Relaxed structures from a DFT study of these cases:
- the reaction C2H5S* → C2H4 + S* + H* at a full inhibitor layer of ethanethiol (bound by EtSH + OH* → C2H5S* + H2O; 3.3 per nm²) on amorphous HfO2 with 6.7 OH per nm²
- the reaction C2H5S* + H* → EtSH at a full inhibitor layer of ethanethiol (bound by EtSH + OH* → C2H5S* + H2O; 3.3 per nm²) on amorphous HfO2 with 6.7 OH per nm²

They can include metastable forms and reference structures, such as a clean host or a free molecule. Learned potentials proposed many of the starting structures, and made any amorphous part.

A slab (C8H30Hf28O59S4), relaxed in r2SCAN+rVV10 with the first 49 atoms held:
129
Lattice="11.0452 0 0 -0.3012 10.8186 0 0 0 30" pbc="T T F"
H 3.936 6.808 6
O 4.147 7.473 6.655
H 0.503 1.544 7.021
H 2.618 3.776 7.005
O 1.034 0.885 7.479
O 1.971 3.436 7.627
H 6.892 8.544 7.691
O 1.544 9.102 7.87
O 9.528 8.735 8.066
Hf 3.057 7.979 8.209
H 4.377 10.627 8.22
O 2.018 6.307 8.3
O 4.565 9.685 8.312
O 6.901 8.257 8.61
Hf -0.088 9.996 8.559
O 10.165 4.413 8.75
Hf 2.333 1.742 8.914
O 4.261 1.958 8.916
Hf 1.026 4.792 8.981
H 6.879 6.044 8.958
O 9.872 0.572 9.287
O 6.962 5.309 9.578
O 7.571 2.533 9.751
Hf 8.725 8.243 9.782
O 1.72 0.124 9.932
Hf 5.617 9.168 10.042
O 1.548 3.061 10.13
Hf 8.717 4.309 10.109
O 3.958 7.954 10.117
Hf 5.618 2.347 10.356
O 9.403 6.454 10.389
O 10.53 9.066 10.431
O 5.564 0.263 10.567
Hf 8.797 1.012 10.78
O 7.66 9.826 10.836
O 0.983 5.385 10.872
O 5.046 4.194 10.951
O 6.887 7.56 10.973
O 9.74 2.813 11.216
Hf 6.206 5.764 11.69
O 1.466 8.172 11.661
Hf 0.733 10.249 11.7
Hf -0.152 6.857 11.828
Hf 0.517 3.438 11.92
O 7.726 4.499 11.956
O 4.279 2.079 12.061
O 6.846 1.814 12.203
Hf 3.387 7.977 12.179
O 5.192 9.052 12.168
O 9.968 0.187 12.26
O 1.005 1.499 12.357
O 4.175 6.151 12.359
O 10.28 5.032 12.609
O 2.801 10.184 12.593
Hf 5.134 0.317 12.681
Hf 7.376 8.716 12.736
Hf 4.023 3.962 12.799
O 9.395 8.114 12.799
O 2.04 4.134 13.186
O 6.815 6.874 13.397
O 6.659 10.448 13.543
Hf 7.375 3.185 13.601
O 5.773 4.396 13.609
O 0.424 9.89 13.711
O 0.399 6.846 13.908
Hf 10.776 1.07 13.99
O 8.838 1.795 14.28
O -0.027 3.138 14.259
O 3.037 8.063 14.267
O 3.794 2.779 14.535
O 4.418 0.161 14.642
Hf 10.278 5.123 14.59
Hf 10.131 8.608 14.743
Hf 2.226 10.088 14.741
O 8.277 4.739 14.821
O 7.898 8.705 14.916
O 6.456 1.931 15.039
O 1.574 1.156 15.051
Hf 1.931 3.313 15.144
Hf 7.883 0.257 15.155
H 4.879 7.506 15.162
Hf 7.502 6.656 15.267
O 3.29 5.21 15.447
Hf 1.884 6.828 15.412
O 9.576 10.535 15.35
O 9.518 6.828 15.603
O 0.817 5.022 15.85
O 5.466 7.078 15.812
O 0.91 8.595 15.834
Hf 4.628 1.712 15.997
O 2.854 2.656 16.926
O 5.331 3.609 16.862
H 6.295 3.594 16.884
Hf 4.511 5.551 16.936
O 3.036 7.115 17.163
S 3.12 10.409 17.222
S 6.768 0.551 17.414
H 8.137 3.921 17.413
H 1.167 0.359 17.507
H 3.161 8.039 17.45
H 2.956 3.211 17.733
S 7.041 6.054 17.745
H 6.029 9.032 17.79
H 8.514 9.311 18.142
C 1.929 0.01 18.205
C 8.105 4.643 18.236
H 9.113 5.054 18.329
H 0.837 5.418 18.326
H 0.87 8.813 18.371
C 6.428 9.833 18.414
H 2.207 0.85 18.842
C 7.804 9.495 18.953
C 1.142 9.646 19.021
S 3.657 4.735 19.158
H 5.713 10.015 19.217
H 6.628 3.609 19.435
C 0.944 5.361 19.41
C 7.642 3.999 19.528
H 2.524 6.823 19.545
H 7.754 8.589 19.561
H 0.258 9.931 19.598
H 8.196 10.31 19.565
H 0.745 4.331 19.713
H 1.907 9.308 19.723
H 8.307 3.171 19.784
C 2.331 5.795 19.845
H 0.185 6.005 19.868
H 7.651 4.721 20.346
H 2.435 5.734 20.929

A slab (C6H24Hf28O59S3), relaxed in r2SCAN+rVV10 with the first 49 atoms held:
120
Lattice="11.0452 0 0 -0.3012 10.8186 0 0 0 30" pbc="T T F"
H 3.936 6.808 6
O 4.147 7.473 6.655
H 0.503 1.544 7.021
H 2.618 3.776 7.005
O 1.034 0.885 7.479
O 1.971 3.436 7.627
H 6.892 8.544 7.691
O 1.544 9.102 7.87
O 9.528 8.735 8.066
Hf 3.057 7.979 8.209
H 4.377 10.627 8.22
O 2.018 6.307 8.3
O 4.565 9.685 8.312
O 6.901 8.257 8.61
Hf -0.088 9.996 8.559
O 10.165 4.413 8.75
Hf 2.333 1.742 8.914
O 4.261 1.958 8.916
Hf 1.026 4.792 8.981
H 6.879 6.044 8.958
O 9.872 0.572 9.287
O 6.962 5.309 9.578
O 7.571 2.533 9.751
Hf 8.725 8.243 9.782
O 1.72 0.124 9.932
Hf 5.617 9.168 10.042
O 1.548 3.061 10.13
Hf 8.717 4.309 10.109
O 3.958 7.954 10.117
Hf 5.618 2.347 10.356
O 9.403 6.454 10.389
O 10.53 9.066 10.431
O 5.564 0.263 10.567
Hf 8.797 1.012 10.78
O 7.66 9.826 10.836
O 0.983 5.385 10.872
O 5.046 4.194 10.951
O 6.887 7.56 10.973
O 9.74 2.813 11.216
Hf 6.206 5.764 11.69
O 1.466 8.172 11.661
Hf 0.733 10.249 11.7
Hf -0.152 6.857 11.828
Hf 0.517 3.438 11.92
O 7.726 4.499 11.956
O 4.279 2.079 12.061
O 6.846 1.814 12.203
Hf 3.387 7.977 12.179
O 5.192 9.052 12.168
O 9.958 0.196 12.26
O 4.182 6.153 12.348
O 1.005 1.49 12.359
O 10.291 5.027 12.617
O 2.804 10.198 12.614
Hf 5.141 0.329 12.699
Hf 7.383 8.708 12.74
Hf 4.027 3.986 12.798
O 9.393 8.116 12.796
O 2.038 4.104 13.174
O 6.832 6.867 13.389
Hf 7.423 3.202 13.579
O 5.794 4.378 13.596
O 6.639 10.441 13.561
O 0.397 9.879 13.671
O 0.375 6.869 13.927
Hf 10.78 1.069 14.001
O 8.843 1.778 14.299
O -0.01 3.133 14.276
O 3.051 8.055 14.251
O 3.803 2.745 14.476
Hf 10.315 5.15 14.607
Hf 10.152 8.582 14.75
Hf 2.183 10.043 14.659
O 4.34 0.098 14.826
O 8.303 4.744 14.818
O 7.908 8.705 14.909
O 6.475 1.918 14.976
O 1.579 1.111 15.061
Hf 1.948 3.311 15.141
H 4.91 7.523 15.109
Hf 7.896 0.22 15.165
O 3.321 5.142 15.344
Hf 7.509 6.648 15.276
O 9.584 10.52 15.347
Hf 1.969 6.817 15.519
O 9.529 6.833 15.641
O 5.488 7.086 15.76
O 0.986 8.684 15.807
Hf 4.718 1.82 15.924
O 0.85 5.007 15.864
O 5.37 3.64 16.808
O 2.931 2.512 16.903
H 6.326 3.705 16.895
Hf 4.444 5.626 16.931
O 3.042 7.001 17.137
S 6.634 0.461 17.389
H 8.154 3.983 17.486
H 3.026 3.081 17.712
H 5.869 8.93 17.682
S 7.012 6.108 17.75
C 8.08 4.717 18.296
H 0.772 5.038 18.367
H 9.078 5.144 18.418
H 8.263 9.236 18.412
C 6.157 9.732 18.363
S 3.671 4.595 19.106
C 7.439 9.416 19.107
H 5.33 9.906 19.05
C 0.931 5.01 19.447
H 2.391 6.6 19.434
H 6.582 3.668 19.456
C 7.582 4.084 19.58
H 7.306 8.512 19.703
H 0.838 3.974 19.779
C 2.292 5.581 19.804
H 7.72 10.239 19.766
H 8.259 3.28 19.879
H 0.139 5.594 19.927
H 7.541 4.82 20.384
H 2.438 5.585 20.885

A slab (C8H30Hf28O59S4), relaxed in r2SCAN+rVV10 with the first 49 atoms held:
129
Lattice="11.0452 0 0 -0.3012 10.8186 0 0 0 30" pbc="T T F"
H 3.936 6.808 6
O 4.147 7.473 6.655
H 0.503 1.544 7.021
H 2.618 3.776 7.005
O 1.034 0.885 7.479
O 1.971 3.436 7.627
H 6.892 8.544 7.691
O 1.544 9.102 7.87
O 9.528 8.735 8.066
Hf 3.057 7.979 8.209
H 4.377 10.627 8.22
O 2.018 6.307 8.3
O 4.565 9.685 8.312
O 6.901 8.257 8.61
Hf -0.088 9.996 8.559
O 10.165 4.413 8.75
Hf 2.333 1.742 8.914
O 4.261 1.958 8.916
Hf 1.026 4.792 8.981
H 6.879 6.044 8.958
O 9.872 0.572 9.287
O 6.962 5.309 9.578
O 7.571 2.533 9.751
Hf 8.725 8.243 9.782
O 1.72 0.124 9.932
Hf 5.617 9.168 10.042
O 1.548 3.061 10.13
Hf 8.717 4.309 10.109
O 3.958 7.954 10.117
Hf 5.618 2.347 10.356
O 9.403 6.454 10.389
O 10.53 9.066 10.431
O 5.564 0.263 10.567
Hf 8.797 1.012 10.78
O 7.66 9.826 10.836
O 0.983 5.385 10.872
O 5.046 4.194 10.951
O 6.887 7.56 10.973
O 9.74 2.813 11.216
Hf 6.206 5.764 11.69
O 1.466 8.172 11.661
Hf 0.733 10.249 11.7
Hf -0.152 6.857 11.828
Hf 0.517 3.438 11.92
O 7.726 4.499 11.956
O 4.279 2.079 12.061
O 6.846 1.814 12.203
Hf 3.387 7.977 12.179
O 5.192 9.052 12.168
O 9.968 0.187 12.26
O 1.005 1.499 12.356
O 4.176 6.151 12.359
O 10.28 5.032 12.609
O 2.801 10.185 12.592
Hf 5.134 0.317 12.681
Hf 7.377 8.715 12.737
Hf 4.023 3.961 12.799
O 9.396 8.115 12.798
O 2.041 4.133 13.186
O 6.817 6.872 13.396
O 6.659 10.448 13.543
Hf 7.378 3.186 13.6
O 5.774 4.395 13.609
O 0.424 9.89 13.71
O 0.399 6.846 13.908
Hf 10.775 1.07 13.99
O 8.838 1.796 14.281
O -0.026 3.139 14.259
O 3.037 8.062 14.266
O 3.796 2.779 14.537
O 4.42 0.163 14.642
Hf 10.277 5.123 14.591
Hf 10.131 8.609 14.744
Hf 2.225 10.091 14.738
O 8.276 4.739 14.824
O 7.898 8.703 14.914
O 6.461 1.935 15.045
O 1.573 1.156 15.05
Hf 1.933 3.314 15.145
H 4.875 7.486 15.143
Hf 7.879 0.259 15.156
Hf 7.502 6.657 15.268
O 9.574 10.535 15.348
O 3.289 5.209 15.45
Hf 1.884 6.829 15.413
O 9.519 6.828 15.603
O 0.817 5.023 15.85
O 5.462 7.068 15.801
O 0.91 8.595 15.834
Hf 4.633 1.713 15.998
O 2.859 2.657 16.927
O 5.34 3.609 16.864
H 6.304 3.6 16.865
Hf 4.512 5.55 16.939
O 3.037 7.114 17.165
S 3.113 10.412 17.209
S 6.762 0.501 17.422
H 8.143 3.944 17.426
H 1.154 0.328 17.524
H 3.155 8.038 17.455
H 2.956 3.21 17.735
H 5.653 9.078 17.704
S 7.038 6.073 17.754
C 1.934 0.002 18.212
C 8.097 4.66 18.254
H 0.86 5.509 18.321
H 7.316 9.252 18.273
C 6.325 9.707 18.289
H 9.103 5.073 18.364
H 0.914 8.794 18.415
H 2.209 0.855 18.833
C 1.185 9.638 19.051
S 3.662 4.733 19.161
H 6.606 3.613 19.424
C 0.959 5.418 19.404
C 7.616 4.008 19.535
H 2.575 6.837 19.59
H 0.31 9.914 19.645
H 0.734 4.384 19.674
H 1.972 9.321 19.738
C 5.821 9.879 19.707
H 4.833 10.34 19.71
H 8.28 3.182 19.798
C 2.353 5.807 19.861
H 0.213 6.066 19.876
H 5.749 8.902 20.192
H 6.496 10.506 20.292
H 7.608 4.725 20.356
H 2.446 5.715 20.944

A slab (C6H26Hf28O59S4), relaxed in r2SCAN+rVV10 with the first 49 atoms held:
123
Lattice="11.0452 0 0 -0.3012 10.8186 0 0 0 30" pbc="T T F"
H 3.936 6.808 6
O 4.147 7.473 6.655
H 0.503 1.544 7.021
H 2.618 3.776 7.005
O 1.034 0.885 7.479
O 1.971 3.436 7.627
H 6.892 8.544 7.691
O 1.544 9.102 7.87
O 9.528 8.735 8.066
Hf 3.057 7.979 8.209
H 4.377 10.627 8.22
O 2.018 6.307 8.3
O 4.565 9.685 8.312
O 6.901 8.257 8.61
Hf -0.088 9.996 8.559
O 10.165 4.413 8.75
Hf 2.333 1.742 8.914
O 4.261 1.958 8.916
Hf 1.026 4.792 8.981
H 6.879 6.044 8.958
O 9.872 0.572 9.287
O 6.962 5.309 9.578
O 7.571 2.533 9.751
Hf 8.725 8.243 9.782
O 1.72 0.124 9.932
Hf 5.617 9.168 10.042
O 1.548 3.061 10.13
Hf 8.717 4.309 10.109
O 3.958 7.954 10.117
Hf 5.618 2.347 10.356
O 9.403 6.454 10.389
O 10.53 9.066 10.431
O 5.564 0.263 10.567
Hf 8.797 1.012 10.78
O 7.66 9.826 10.836
O 0.983 5.385 10.872
O 5.046 4.194 10.951
O 6.887 7.56 10.973
O 9.74 2.813 11.216
Hf 6.206 5.764 11.69
O 1.466 8.172 11.661
Hf 0.733 10.249 11.7
Hf -0.152 6.857 11.828
Hf 0.517 3.438 11.92
O 7.726 4.499 11.956
O 4.279 2.079 12.061
O 6.846 1.814 12.203
Hf 3.387 7.977 12.179
O 5.192 9.052 12.168
O 9.97 0.171 12.262
O 0.996 1.493 12.342
O 4.172 6.152 12.371
O 2.819 10.188 12.538
Hf 5.147 0.325 12.646
O 10.292 5.053 12.621
Hf 7.345 8.716 12.734
Hf 4.027 3.95 12.82
O 9.376 8.11 12.776
O 2.042 4.138 13.186
O 6.799 6.87 13.394
Hf 7.369 3.179 13.615
O 5.78 4.405 13.618
O 6.653 10.452 13.552
O 0.443 9.857 13.751
Hf 10.768 1.06 13.986
O 0.388 6.891 13.955
O -0.044 3.14 14.232
O 8.834 1.793 14.279
O 2.979 8.093 14.264
O 4.421 0.268 14.549
O 3.803 2.792 14.565
Hf 10.279 5.124 14.601
Hf 10.04 8.601 14.693
Hf 2.311 10.171 14.726
O 8.279 4.724 14.825
O 7.885 8.683 14.888
O 1.566 1.192 14.997
O 6.47 1.946 15.08
Hf 1.931 3.273 15.138
Hf 7.854 0.282 15.167
H 4.884 7.547 15.225
Hf 7.48 6.622 15.262
O 9.551 10.523 15.343
O 3.323 5.225 15.424
Hf 1.956 6.738 15.388
O 9.484 6.825 15.595
O 0.827 5.003 15.842
O 5.471 7.076 15.842
O 0.803 8.505 15.998
Hf 4.609 1.661 16.058
H 0.956 8.955 16.846
O 2.839 2.675 16.924
O 5.312 3.586 16.906
H 6.276 3.558 16.884
Hf 4.527 5.535 16.968
O 3.042 7.139 17.123
S 3.032 10.369 17.099
H 3.214 8.095 17.307
S 6.725 0.495 17.433
H 8.112 3.879 17.436
S 7.039 6.027 17.75
H 5.57 9.1 17.691
H 2.888 3.156 17.774
C 8.077 4.602 18.258
H 7.22 9.245 18.33
C 6.234 9.71 18.303
H 9.087 5.004 18.363
H 0.833 5.639 18.354
S 3.622 4.808 19.171
H 6.578 3.58 19.441
C 0.951 5.581 19.438
C 7.591 3.968 19.547
H 2.611 6.963 19.541
H 4.68 10.353 19.646
H 0.708 4.562 19.746
C 5.67 9.901 19.696
H 8.249 3.139 19.817
C 2.363 5.95 19.854
H 0.231 6.261 19.903
H 5.582 8.929 20.19
H 6.318 10.537 20.302
H 7.592 4.694 20.36
H 2.475 5.893 20.937
